Relaxed point defects in LiZn8Al21Te40 (P-4)

Each is one defect in a periodic cell, named by the atoms that it adds and removes. Nearby atoms may have rearranged, and its site needn't be the most stable one. Unless it was free, the lattice is the bulk crystal's, which may come from another functional.

One Te vacancy (Al21LiTe39Zn8, charge +2), relaxed in r2SCAN:
69
Lattice="0 0 11.9059 13.5371 0 0 0 13.5371 0" pbc="T T T"
Zn 2.802 5.409 -0.001
Al 6.787 6.767 0.003
Al 9.47 12.171 0.036
Zn 5.421 10.727 0.078
Te 0.649 4.782 1.475
Te 6.072 2.126 1.597
Te 10.202 3.294 1.601
Te 4.823 5.973 1.588
Te 8.757 7.552 1.558
Te 12.912 8.697 1.57
Te 3.31 10.218 1.58
Te 7.472 11.397 1.584
Te 11.37 12.917 1.64
Al 9.497 5.449 2.934
Al 4.029 8.091 2.94
Al 12.146 10.818 2.953
Al 6.782 13.495 2.989
Al 1.116 3.204 3.424
Te 0.739 11.582 4.34
Te 4.618 12.825 4.341
Te 8.879 0.734 4.383
Te 12.676 1.947 4.416
Te 3.469 3.442 4.421
Te 7.372 4.708 4.4
Te 11.587 6.115 4.387
Te 1.931 7.41 4.371
Te 6.17 8.835 4.36
Te 10.066 10.083 4.401
Al 6.788 6.795 5.94
Al 10.861 8.118 5.937
Zn 1.308 9.512 5.926
Al 5.399 10.86 5.948
Zn 9.499 12.173 5.949
Zn 4.02 1.292 5.99
Al 8.132 2.675 5.983
Zn 12.13 4.073 6.013
Al 2.685 5.476 5.965
Al 13.529 13.488 5.989
Te 1.964 0.735 7.548
Te 6.116 1.952 7.51
Te 0.742 4.645 7.533
Te 4.723 6.216 7.522
Te 8.829 7.365 7.527
Te 12.803 8.876 7.533
Te 3.423 10.047 7.467
Te 7.398 11.592 7.496
Te 11.538 12.777 7.546
Te 10.07 3.476 7.556
Al 5.484 4.077 8.904
Al 13.529 6.759 8.938
Al 2.646 12.113 8.897
Al 10.853 1.372 8.957
Al 8.089 9.512 8.96
Te 12.939 2.147 10.32
Te 3.344 3.311 10.283
Te 7.562 4.792 10.34
Te 11.4 6.09 10.335
Te 2.134 7.423 10.327
Te 5.988 8.724 10.337
Te 10.22 10.215 10.325
Te 0.63 11.359 10.322
Te 4.832 12.732 10.297
Te 8.726 0.625 10.351
Al 4.697 1.444 11.457
Li 13.304 13.433 11.782
Zn 8.195 2.713 11.888
Al 12.109 4.058 11.853
Zn 10.846 8.165 11.902
Al 1.359 9.42 11.881

One Te vacancy (Al21LiTe39Zn8, charge -2), loosely relaxed in r2SCAN:
69
Lattice="0 0 11.9059 13.5371 0 0 0 13.5371 0" pbc="T T T"
Li 13.518 0.005 0.022
Al 4.084 1.309 0.039
Zn 8.182 2.698 0.006
Zn 2.704 5.386 0.025
Te 4.83 5.96 1.544
Te 8.75 7.56 1.534
Te 3.422 10.158 1.472
Te 7.467 11.392 1.533
Te 2.131 0.605 1.6
Te 6.092 2.127 1.563
Te 0.603 4.825 1.577
Te 12.91 8.713 1.571
Te 11.362 12.87 1.554
Te 10.17 3.434 1.651
Al 1.369 2.693 2.943
Al 4.07 8.063 2.929
Al 6.783 13.523 2.926
Al 12.135 10.829 2.963
Al 9.447 5.564 3.102
Te 8.835 0.814 4.372
Te 12.784 2.026 4.381
Te 3.459 3.445 4.377
Te 1.952 7.409 4.355
Te 6.144 8.797 4.409
Te 0.731 11.568 4.361
Te 4.675 12.814 4.354
Te 10.099 10.124 4.466
Te 7.345 4.957 4.652
Te 11.408 6.35 4.673
Al 13.521 0.017 5.943
Zn 4.024 1.342 5.93
Zn 12.131 4.128 5.939
Al 2.651 5.405 5.925
Zn 1.387 9.503 5.93
Al 5.47 10.862 5.922
Zn 9.465 12.248 5.905
Al 8.062 2.769 5.978
Al 6.875 7.117 6.478
Al 10.567 8.346 6.456
Te 1.982 0.723 7.522
Te 6.1 1.921 7.519
Te 10.074 3.462 7.518
Te 0.697 4.647 7.515
Te 3.487 10.083 7.474
Te 7.52 11.321 7.476
Te 11.539 12.824 7.515
Te 4.578 6.111 7.583
Te 12.932 8.917 7.563
Al 8.393 8.807 8.045
Al 0.027 6.785 8.931
Al 2.716 12.136 8.948
Al 10.83 1.386 8.962
Al 5.398 4.013 8.97
Te 6.249 8.664 10.147
Te 10.162 10.105 10.18
Te 7.54 4.763 10.305
Te 11.415 6.12 10.311
Te 0.642 11.43 10.33
Te 4.849 12.877 10.325
Te 8.739 0.605 10.362
Te 12.88 2.159 10.359
Te 3.3 3.289 10.372
Te 2.136 7.451 10.358
Zn 5.521 10.686 11.745
Al 6.783 6.79 11.842
Al 9.493 12.034 11.835
Al 12.129 4.12 11.888
Zn 10.842 8.234 11.855
Al 1.349 9.466 11.874

One Te vacancy (Al21LiTe39Zn8, charge +1, atomic moments summing to 0.4 μB), relaxed in r2SCAN:
69
Lattice="0 0 11.9059 13.5371 0 0 0 13.5371 0" pbc="T T T"
Al 6.787 6.758 0.001
Al 9.445 12.169 0.045
Zn 8.148 2.708 0.09
Zn 5.397 10.778 0.053
Te 0.651 4.807 1.47
Te 6.031 2.131 1.62
Te 10.226 3.308 1.621
Te 4.816 5.972 1.583
Te 8.755 7.551 1.561
Te 12.903 8.704 1.572
Te 3.306 10.217 1.58
Te 7.454 11.393 1.593
Te 11.368 12.914 1.63
Al 9.497 5.452 2.942
Al 4.025 8.087 2.93
Al 12.141 10.822 2.953
Al 6.772 13.532 2.956
Al 1.104 3.234 3.429
Te 0.727 11.585 4.345
Te 4.63 12.814 4.338
Te 8.872 0.718 4.388
Te 12.679 1.947 4.426
Te 3.458 3.437 4.427
Te 7.369 4.709 4.393
Te 11.581 6.116 4.402
Te 1.937 7.396 4.375
Te 6.157 8.83 4.367
Te 10.061 10.074 4.396
Al 6.776 6.783 5.945
Al 10.853 8.118 5.945
Zn 1.316 9.507 5.913
Zn 9.492 12.159 5.944
Zn 4.007 1.273 5.983
Al 8.111 2.663 5.975
Zn 12.122 4.068 6.023
Al 2.7 5.47 5.984
Al 5.389 10.858 5.956
Al 13.527 13.492 6.007
Te 6.092 1.949 7.5
Te 0.732 4.646 7.536
Te 4.745 6.175 7.536
Te 8.821 7.362 7.532
Te 12.805 8.872 7.526
Te 3.411 10.026 7.462
Te 7.406 11.578 7.488
Te 1.962 0.719 7.562
Te 10.048 3.472 7.555
Te 11.521 12.786 7.553
Al 13.533 6.762 8.945
Al 2.673 12.099 8.925
Al 10.823 1.376 8.974
Al 5.426 4.011 9.001
Al 8.071 9.505 8.969
Te 12.919 2.149 10.321
Te 3.271 3.293 10.306
Te 11.399 6.09 10.337
Te 2.129 7.433 10.338
Te 10.205 10.218 10.328
Te 0.618 11.356 10.316
Te 4.817 12.71 10.278
Te 8.704 0.642 10.389
Te 7.553 4.768 10.373
Te 5.982 8.721 10.356
Al 5.264 1.648 11.035
Li 13.326 13.439 11.782
Al 12.116 4.067 11.865
Zn 2.815 5.375 11.868
Zn 10.839 8.167 11.902
Al 1.352 9.43 11.882

One Te vacancy (Al21LiTe39Zn8, charge -3, atomic moments summing to 0.4 μB), loosely relaxed in r2SCAN:
69
Lattice="0 0 11.9059 13.5371 0 0 0 13.5371 0" pbc="T T T"
Al 4.093 1.329 0.026
Zn 2.7 5.408 0.007
Te 3.331 10.201 1.531
Te 2.137 0.624 1.587
Te 6.093 2.139 1.563
Te 10.185 3.387 1.605
Te 0.606 4.822 1.563
Te 4.787 5.976 1.566
Te 8.745 7.532 1.553
Te 12.914 8.744 1.578
Te 7.471 11.429 1.555
Te 11.403 12.946 1.594
Al 6.785 0.001 2.946
Al 1.374 2.701 2.949
Al 4.023 8.09 2.94
Al 12.154 10.873 2.965
Al 9.466 5.501 3.055
Te 8.846 0.778 4.401
Te 12.799 2.023 4.392
Te 3.458 3.443 4.395
Te 1.928 7.399 4.379
Te 6.123 8.795 4.361
Te 10.117 10.117 4.407
Te 0.753 11.574 4.384
Te 4.694 12.812 4.388
Te 7.363 4.879 4.569
Te 11.457 6.285 4.566
Zn 4.037 1.342 5.948
Zn 12.146 4.131 5.93
Al 5.496 10.822 5.93
Zn 9.446 12.176 5.91
Al 13.52 0.01 5.956
Al 8.077 2.755 5.966
Al 2.678 5.419 5.956
Zn 1.347 9.488 5.966
Al 10.438 8.219 6.338
Al 7.094 7.11 6.38
Te 1.985 0.725 7.529
Te 6.114 1.938 7.531
Te 10.076 3.487 7.511
Te 0.7 4.664 7.525
Te 4.668 6.142 7.515
Te 12.835 8.88 7.504
Te 3.48 10.08 7.471
Te 7.556 11.189 7.486
Te 11.523 12.828 7.514
Al 8.458 8.631 8.151
Al 5.401 4.059 8.947
Al 0.003 6.814 8.917
Al 2.722 12.132 8.947
Al 10.822 1.399 8.951
Te 12.886 2.165 10.333
Te 7.52 4.805 10.323
Te 11.408 6.145 10.328
Te 2.132 7.466 10.332
Te 6.163 8.731 10.258
Te 10.159 10.17 10.267
Te 0.625 11.423 10.293
Te 4.84 12.87 10.348
Te 8.735 0.612 10.355
Te 3.306 3.313 10.358
Zn 5.455 10.694 11.845
Li 13.527 0.004 11.901
Zn 8.169 2.714 11.882
Al 12.135 4.125 11.865
Al 6.737 6.831 11.872
Zn 10.826 8.269 11.885
Al 1.336 9.474 11.859
Al 9.526 12.088 11.892

One interstitial Te atom (Al21LiTe41Zn8, charge -2), relaxed in r2SCAN:
71
Lattice="0 0 11.9059 13.5371 0 0 0 13.5371 0" pbc="T T T"
Al 12.175 4.043 0.047
Zn 2.765 5.422 0.044
Al 4.13 1.327 0.066
Te 8.318 4.975 0.133
Zn 10.772 8.191 0.106
Al 9.524 12.193 0.052
Al 6.897 7.1 0.322
Zn 8.439 2.381 0.407
Te 2.151 0.543 1.549
Te 12.942 8.784 1.545
Te 11.498 12.964 1.544
Te 0.681 4.792 1.564
Te 4.816 6.094 1.626
Te 3.4 10.222 1.562
Te 7.509 11.439 1.599
Te 6.108 2.055 1.674
Te 10.587 3.046 1.91
Te 8.829 8.008 1.92
Al 9.326 5.417 2.613
Al 1.362 2.614 2.887
Al 12.279 10.928 2.93
Al 4.061 8.139 3.057
Al 6.766 13.484 3.054
Te 1.801 7.5 4.239
Te 3.395 3.398 4.317
Te 11.473 6.093 4.268
Te 8.869 0.723 4.435
Te 7.352 4.729 4.445
Te 10.231 10.268 4.418
Te 0.834 11.583 4.424
Te 4.648 12.664 4.357
Te 12.875 1.912 4.45
Te 6.148 8.632 4.637
Al 2.373 5.394 5.699
Zn 3.969 1.251 5.832
Al 11.046 8.196 5.778
Zn 12.087 4.049 5.856
Al 8.043 2.697 5.983
Zn 1.438 9.486 5.969
Al 5.496 10.783 5.995
Zn 9.57 12.251 6.038
Al 0.058 13.511 6.04
Al 6.802 6.371 6.506
Te 4.228 6.13 7.309
Te 5.986 1.85 7.405
Te 9.061 7.653 7.376
Te 10.098 3.414 7.47
Te 0.586 4.634 7.462
Te 12.901 8.882 7.511
Te 7.446 11.649 7.548
Te 2.037 0.728 7.581
Te 3.513 10.05 7.551
Te 11.606 12.802 7.623
Al 5.123 4.015 8.621
Te 7.293 5.252 8.906
Al 10.878 1.416 8.978
Al 13.527 6.75 8.96
Al 8.205 9.567 8.967
Al 2.766 12.138 8.97
Te 12.957 2.204 10.289
Te 2.147 7.437 10.342
Te 6.088 8.759 10.338
Te 0.689 11.38 10.31
Te 8.748 0.646 10.38
Te 3.348 3.321 10.424
Te 11.41 6.107 10.425
Te 10.307 10.246 10.367
Te 4.878 12.911 10.357
Li 0.045 0.027 11.803
Al 1.421 9.452 11.883
Zn 5.473 10.832 11.896

One interstitial Te atom (Al21LiTe41Zn8, charge -1, atomic moments summing to 0.5 μB), relaxed in r2SCAN:
71
Lattice="0 0 11.9059 13.5371 0 0 0 13.5371 0" pbc="T T T"
Al 12.187 4.121 0.013
Zn 5.487 10.803 0.015
Al 4.102 1.298 0.066
Zn 2.764 5.41 0.052
Zn 10.874 8.179 0.066
Al 9.525 12.176 0.095
Al 6.965 6.854 0.257
Zn 8.287 2.405 0.399
Te 2.125 0.526 1.561
Te 0.667 4.799 1.578
Te 4.862 6.001 1.618
Te 12.958 8.804 1.567
Te 3.42 10.196 1.584
Te 7.52 11.389 1.633
Te 11.465 13.018 1.586
Te 6.055 2.041 1.707
Te 10.412 3.309 1.846
Te 8.899 7.732 1.833
Al 1.326 2.601 2.888
Al 12.267 10.96 2.934
Al 4.098 8.088 3.012
Al 9.554 5.501 3.072
Al 6.773 13.458 3.066
Te 1.835 7.504 4.206
Te 3.368 3.373 4.31
Te 8.86 0.743 4.444
Te 12.803 1.946 4.441
Te 10.217 10.24 4.4
Te 0.824 11.61 4.417
Te 4.647 12.662 4.372
Te 7.39 4.733 4.456
Te 11.67 6.141 4.464
Te 6.195 8.695 4.564
Al 2.316 5.36 5.657
Zn 3.945 1.239 5.843
Al 11.097 8.29 5.886
Zn 1.483 9.509 5.934
Al 8.032 2.683 6.032
Zn 12.085 3.995 6.004
Al 5.503 10.805 6.024
Zn 9.559 12.241 6.021
Al 0.016 13.531 6.026
Al 6.728 6.6 6.289
Te 4.163 6.148 7.228
Te 5.96 1.85 7.431
Te 9.09 7.653 7.386
Te 0.624 4.607 7.514
Te 13.002 8.935 7.549
Te 2.01 0.714 7.578
Te 10.035 3.431 7.565
Te 3.532 10.044 7.557
Te 7.46 11.644 7.568
Te 11.581 12.804 7.625
Al 4.989 4.007 8.561
Te 7.076 5.421 8.752
Al 0.109 6.782 8.947
Al 10.837 1.393 9.018
Al 8.22 9.553 8.988
Al 2.762 12.131 8.981
Te 12.907 2.192 10.34
Te 0.693 11.387 10.337
Te 8.723 0.617 10.434
Te 3.309 3.305 10.43
Te 11.513 6.16 10.356
Te 2.231 7.454 10.368
Te 6.154 8.711 10.415
Te 10.314 10.245 10.396
Te 4.884 12.887 10.371
Te 8.271 4.79 11.275
Li 0.02 0.012 11.84
Al 1.44 9.456 11.895

One interstitial Li atom (Al21Li2Te40Zn8, charge +1), relaxed in r2SCAN:
71
Lattice="0 0 11.9059 13.5371 0 0 0 13.5371 0" pbc="T T T"
Al 4.042 1.34 0
Te 10.132 3.442 1.444
Te 11.472 12.756 1.41
Te 4.755 5.97 1.543
Te 8.719 7.569 1.528
Te 12.894 8.674 1.548
Te 2.133 0.592 1.586
Te 6.044 2.122 1.551
Te 0.61 4.815 1.555
Te 3.293 10.213 1.562
Te 7.427 11.4 1.555
Li 10.835 1.306 2.936
Al 1.434 2.702 2.897
Al 9.463 5.501 2.949
Al 4 8.08 2.911
Al 6.671 13.51 2.916
Al 12.139 10.766 2.961
Te 0.709 11.54 4.344
Te 3.482 3.44 4.389
Te 7.339 4.71 4.364
Te 11.576 6.127 4.365
Te 1.916 7.406 4.359
Te 6.138 8.815 4.356
Te 10.023 10.082 4.382
Te 4.597 12.783 4.363
Te 8.71 0.664 4.47
Te 12.924 2.034 4.471
Zn 4 1.327 5.938
Al 2.653 5.418 5.902
Al 6.728 6.77 5.937
Al 10.83 8.112 5.923
Zn 1.319 9.49 5.929
Al 8.072 2.723 6.001
Zn 12.171 4.1 5.991
Al 5.384 10.839 5.952
Zn 9.485 12.111 6.004
Al 0 13.474 5.978
Te 1.972 0.698 7.535
Te 6.085 1.943 7.517
Te 10.077 3.47 7.497
Te 0.729 4.666 7.53
Te 4.673 6.168 7.503
Te 8.792 7.347 7.5
Te 12.776 8.884 7.503
Te 3.419 10.031 7.481
Te 7.368 11.56 7.519
Te 11.527 12.793 7.531
Al 10.819 1.382 8.942
Al 13.53 6.787 8.917
Al 2.69 12.109 8.941
Al 5.394 4.034 8.951
Al 8.039 9.468 8.957
Te 8.685 0.625 10.307
Te 12.904 2.133 10.28
Te 3.273 3.315 10.312
Te 7.507 4.793 10.311
Te 11.404 6.093 10.302
Te 2.114 7.454 10.316
Te 5.94 8.734 10.34
Te 10.175 10.187 10.291
Te 0.6 11.365 10.275
Te 4.804 12.894 10.324
Li 0.086 0.001 11.808
Zn 8.053 2.682 11.837
Al 12.215 4.093 11.809
Zn 2.668 5.381 11.874
Al 6.729 6.761 11.894
Zn 10.827 8.151 11.881
Al 1.333 9.451 11.855
Zn 5.344 10.832 11.896
Al 9.387 12.153 11.871

One interstitial Zn atom (Al21LiTe40Zn9, charge +2), relaxed in r2SCAN:
71
Lattice="0 0 11.9059 13.5371 0 0 0 13.5371 0" pbc="T T T"
Te 11.473 12.819 1.441
Te 10.131 3.4 1.452
Te 0.611 4.828 1.545
Te 4.755 5.968 1.544
Te 8.727 7.527 1.529
Te 12.891 8.715 1.548
Te 2.135 0.573 1.587
Te 6.029 2.131 1.557
Te 3.302 10.216 1.56
Te 7.434 11.389 1.552
Al 1.429 2.702 2.848
Al 4.003 8.08 2.911
Al 6.67 13.507 2.88
Zn 10.823 1.318 2.953
Al 9.455 5.487 2.988
Al 12.158 10.777 3.005
Te 3.441 3.431 4.385
Te 7.316 4.715 4.368
Te 11.584 6.136 4.354
Te 1.913 7.409 4.357
Te 6.144 8.817 4.356
Te 10.021 10.082 4.367
Te 0.738 11.543 4.353
Te 4.632 12.787 4.368
Te 8.741 0.671 4.462
Te 12.884 2.025 4.457
Zn 3.995 1.329 5.929
Al 2.645 5.422 5.9
Al 10.83 8.115 5.925
Zn 1.331 9.476 5.947
Al 8.07 2.759 6.01
Zn 12.142 4.136 6.002
Al 6.723 6.785 5.952
Al 5.391 10.83 5.959
Zn 9.507 12.075 6.021
Al 13.532 13.443 5.994
Te 1.963 0.718 7.524
Te 6.09 1.93 7.502
Te 10.069 3.485 7.511
Te 0.717 4.655 7.522
Te 4.669 6.158 7.505
Te 8.8 7.351 7.506
Te 12.775 8.875 7.507
Te 3.425 10.033 7.491
Te 7.378 11.568 7.52
Te 11.527 12.783 7.546
Al 10.816 1.385 8.937
Al 5.399 4.022 8.947
Al 13.521 6.775 8.923
Al 2.68 12.119 8.932
Al 8.06 9.479 8.965
Te 8.677 0.623 10.294
Te 12.91 2.122 10.266
Te 3.274 3.309 10.308
Te 7.512 4.786 10.312
Te 11.389 6.085 10.317
Te 2.11 7.454 10.311
Te 5.954 8.735 10.334
Te 10.198 10.202 10.316
Te 0.594 11.367 10.27
Te 4.801 12.897 10.308
Li 0.109 0.012 11.796
Zn 8.009 2.657 11.822
Al 12.246 4.083 11.792
Al 1.345 9.459 11.85
Al 4.036 1.332 11.895
Zn 2.684 5.385 11.86
Al 6.724 6.753 11.891
Zn 10.829 8.147 11.896
Zn 5.339 10.829 11.877
Al 9.363 12.167 11.866

One interstitial Al atom (Al22LiTe40Zn8, charge +3), loosely relaxed in r2SCAN:
71
Lattice="0 0 11.9059 13.5371 0 0 0 13.5371 0" pbc="T T T"
Te 10.13 3.391 1.453
Te 0.616 4.842 1.543
Te 4.754 5.965 1.548
Te 8.73 7.51 1.526
Te 12.888 8.732 1.542
Te 7.429 11.379 1.548
Te 11.468 12.828 1.452
Te 2.138 0.567 1.594
Te 6.016 2.139 1.559
Te 3.301 10.218 1.561
Al 1.452 2.715 2.814
Al 6.654 13.501 2.844
Al 4 8.081 2.911
Al 10.814 1.324 2.954
Al 9.448 5.5 3.022
Al 12.178 10.755 3.046
Te 11.596 6.137 4.35
Te 3.429 3.431 4.389
Te 7.304 4.719 4.366
Te 1.91 7.41 4.355
Te 6.144 8.817 4.352
Te 10.019 10.067 4.362
Te 0.758 11.54 4.361
Te 4.652 12.792 4.374
Te 8.749 0.673 4.464
Te 12.871 2.023 4.451
Zn 3.999 1.329 5.923
Al 2.641 5.43 5.902
Al 10.833 8.107 5.937
Al 8.063 2.797 6.026
Zn 12.129 4.174 6.028
Al 6.715 6.796 5.959
Zn 1.339 9.462 5.958
Al 5.394 10.822 5.957
Al 0.001 13.409 6.014
Zn 9.525 12.017 6.052
Te 1.962 0.726 7.518
Te 6.093 1.923 7.499
Te 10.069 3.488 7.521
Te 0.717 4.645 7.524
Te 4.663 6.164 7.507
Te 8.797 7.354 7.51
Te 12.774 8.878 7.512
Te 3.428 10.036 7.494
Te 7.378 11.573 7.522
Te 11.526 12.778 7.556
Al 10.819 1.386 8.939
Al 5.399 4.026 8.938
Al 13.522 6.773 8.923
Al 2.677 12.122 8.931
Al 8.061 9.483 8.971
Te 8.67 0.621 10.277
Te 12.918 2.113 10.265
Te 3.276 3.316 10.303
Te 7.513 4.785 10.314
Te 11.388 6.081 10.321
Te 2.11 7.46 10.306
Te 5.954 8.734 10.333
Te 10.208 10.202 10.321
Te 0.586 11.365 10.266
Te 4.803 12.901 10.302
Li 0.153 0.02 11.777
Zn 7.953 2.639 11.787
Al 12.286 4.088 11.773
Al 1.353 9.464 11.846
Al 9.326 12.162 11.842
Al 4.027 1.333 11.883
Zn 2.698 5.399 11.85
Al 6.715 6.754 11.894
Zn 10.828 8.143 11.9
Zn 5.322 10.826 11.866

One interstitial Al atom (Al22LiTe40Zn8, charge +2, atomic moments summing to 0.4 μB), relaxed in r2SCAN:
71
Lattice="0 0 11.9059 13.5371 0 0 0 13.5371 0" pbc="T T T"
Te 11.452 12.764 1.347
Te 6.016 2.118 1.546
Te 10.169 3.338 1.485
Te 0.631 4.849 1.545
Te 4.754 5.975 1.545
Te 8.741 7.505 1.531
Te 12.883 8.707 1.54
Te 7.404 11.376 1.548
Te 2.148 0.605 1.593
Te 3.292 10.22 1.559
Al 1.564 2.77 2.853
Al 3.995 8.085 2.909
Al 6.549 13.469 2.869
Al 9.483 5.465 2.99
Al 12.134 10.767 2.989
Al 10.894 1.205 3.115
Te 7.327 4.71 4.345
Te 6.138 8.815 4.346
Te 0.702 11.557 4.337
Te 3.562 3.48 4.409
Te 11.599 6.15 4.358
Te 1.912 7.409 4.362
Te 10.003 10.086 4.365
Te 4.527 12.753 4.378
Te 8.553 0.628 4.483
Te 13.097 2.154 4.517
Zn 4 1.331 5.934
Al 2.668 5.438 5.916
Al 6.72 6.775 5.931
Al 10.824 8.123 5.924
Zn 1.313 9.49 5.935
Al 8.037 2.757 6.006
Zn 12.165 4.197 6.042
Al 5.368 10.821 5.953
Zn 9.48 12.071 6.02
Al 0.016 13.48 5.984
Te 1.973 0.717 7.536
Te 6.083 1.932 7.52
Te 10.067 3.472 7.479
Te 0.738 4.682 7.548
Te 4.689 6.172 7.519
Te 8.791 7.335 7.488
Te 12.764 8.895 7.508
Te 3.405 10.027 7.49
Te 7.36 11.549 7.515
Te 11.523 12.804 7.502
Al 10.813 1.383 8.923
Al 13.531 6.803 8.931
Al 8.035 9.45 8.947
Al 2.68 12.116 8.934
Al 5.407 4.029 8.96
Te 8.67 0.62 10.276
Te 12.909 2.123 10.252
Te 3.271 3.331 10.307
Te 7.529 4.77 10.334
Te 11.403 6.071 10.318
Te 2.118 7.483 10.311
Te 5.941 8.714 10.336
Te 10.174 10.175 10.285
Te 0.587 11.382 10.273
Te 4.801 12.89 10.308
Li 0.139 0.036 11.786
Zn 8.018 2.628 11.839
Al 12.269 4.073 11.801
Al 9.313 12.133 11.823
Al 4.031 1.341 11.874
Zn 2.689 5.415 11.854
Al 6.731 6.745 11.897
Zn 10.826 8.137 11.88
Al 1.335 9.473 11.851
Zn 5.323 10.814 11.869

Te in place of one Li atom (Al21Te41Zn8, charge +1), relaxed in r2SCAN:
70
Lattice="0 0 11.9059 13.5371 0 0 0 13.5371 0" pbc="T T T"
Zn 8.142 2.721 0.001
Al 12.18 4.172 0.049
Zn 10.811 8.167 -0.001
Al 1.398 9.375 0.023
Al 9.359 12.172 0.009
Al 4.071 1.373 0.078
Te 2.204 0.619 1.645
Te 6.104 2.142 1.573
Te 10.213 3.302 1.57
Te 0.662 4.825 1.593
Te 4.785 5.986 1.557
Te 8.737 7.549 1.555
Te 12.883 8.748 1.564
Te 3.312 10.238 1.594
Te 7.387 11.391 1.577
Te 11.121 12.935 1.821
Al 9.492 5.44 2.923
Al 4.029 8.088 2.937
Al 1.438 2.677 2.955
Al 12.166 10.801 3.04
Al 6.728 13.535 2.959
Te 8.835 0.719 4.389
Te 12.829 1.993 4.361
Te 3.497 3.457 4.414
Te 7.359 4.72 4.372
Te 11.582 6.109 4.351
Te 1.947 7.415 4.39
Te 6.172 8.823 4.372
Te 10.036 10.09 4.406
Te 0.752 11.565 4.373
Te 4.633 12.798 4.38
Al 0.003 0.016 5.94
Zn 4.04 1.352 5.946
Zn 12.186 4.03 5.926
Al 2.693 5.419 5.933
Al 10.823 8.077 5.9
Zn 1.348 9.502 5.945
Al 8.088 2.691 5.965
Al 6.754 6.77 5.953
Al 5.443 10.866 5.959
Zn 9.486 12.192 5.968
Te 1.981 0.743 7.531
Te 6.119 1.937 7.525
Te 10.076 3.486 7.462
Te 0.721 4.667 7.512
Te 4.707 6.167 7.534
Te 8.815 7.355 7.524
Te 12.772 8.84 7.467
Te 3.467 10.055 7.482
Te 7.413 11.594 7.537
Te 11.558 12.805 7.512
Al 10.804 1.387 8.899
Al 13.53 6.773 8.922
Al 2.783 12.175 8.892
Al 5.447 4.026 8.973
Al 8.082 9.499 8.966
Te 0.683 11.054 10.037
Te 12.919 2.368 10.152
Te 8.719 0.661 10.339
Te 3.322 3.311 10.331
Te 7.556 4.798 10.337
Te 11.408 6.104 10.338
Te 2.129 7.415 10.332
Te 5.98 8.75 10.342
Te 10.213 10.223 10.335
Te 4.812 12.925 10.363
Te 12.817 13.261 11.406
Zn 2.709 5.352 11.899
Al 6.758 6.768 11.899
Zn 5.35 10.834 11.895

Te in place of one Li atom (Al21Te41Zn8, charge +3), relaxed in r2SCAN:
70
Lattice="0 0 11.9059 13.5371 0 0 0 13.5371 0" pbc="T T T"
Al 12.144 4.165 0.041
Zn 10.798 8.144 0
Al 1.389 9.366 0.044
Te 6.082 2.139 1.581
Te 10.201 3.308 1.588
Te 0.656 4.81 1.555
Te 4.796 5.978 1.564
Te 8.738 7.555 1.564
Te 12.879 8.723 1.563
Te 3.327 10.228 1.59
Te 7.448 11.401 1.579
Te 2.333 0.613 1.77
Te 11.213 12.922 1.756
Al 9.506 5.463 2.945
Al 4.028 8.07 2.947
Al 6.766 0.001 2.963
Al 1.36 2.771 3.052
Al 12.179 10.765 3.058
Te 8.877 0.719 4.374
Te 12.778 1.984 4.378
Te 3.507 3.443 4.401
Te 7.371 4.714 4.376
Te 11.604 6.143 4.374
Te 1.931 7.394 4.378
Te 6.165 8.824 4.375
Te 10.031 10.098 4.405
Te 0.759 11.559 4.38
Te 4.66 12.816 4.379
Zn 12.184 4.066 5.931
Al 2.694 5.416 5.937
Al 10.841 8.117 5.935
Zn 1.354 9.473 5.933
Al 13.533 0.002 5.951
Zn 4.063 1.354 5.965
Al 8.118 2.695 5.964
Al 6.767 6.769 5.952
Al 5.419 10.841 5.966
Zn 9.47 12.184 5.968
Te 1.979 0.76 7.52
Te 6.143 1.924 7.523
Te 10.099 3.501 7.494
Te 0.719 4.653 7.523
Te 4.711 6.161 7.527
Te 8.824 7.369 7.527
Te 12.817 8.874 7.519
Te 3.44 10.033 7.5
Te 7.394 11.602 7.528
Te 11.554 12.772 7.523
Al 10.763 1.354 8.847
Al 2.774 12.183 8.847
Al 0.002 6.767 8.933
Al 5.466 4.024 8.952
Al 8.074 9.505 8.957
Te 12.918 2.328 10.135
Te 0.616 11.213 10.145
Te 8.72 0.658 10.344
Te 3.308 3.329 10.31
Te 7.557 4.798 10.335
Te 11.404 6.086 10.321
Te 2.138 7.455 10.318
Te 5.979 8.741 10.338
Te 10.23 10.205 10.314
Te 4.815 12.886 10.343
Al 4.165 1.392 11.862
Zn 8.143 2.742 11.903
Zn 2.737 5.39 11.901
Al 6.766 6.768 11.903
Zn 5.385 10.8 11.902
Al 9.366 12.146 11.857
Te 0.001 13.532 11.904
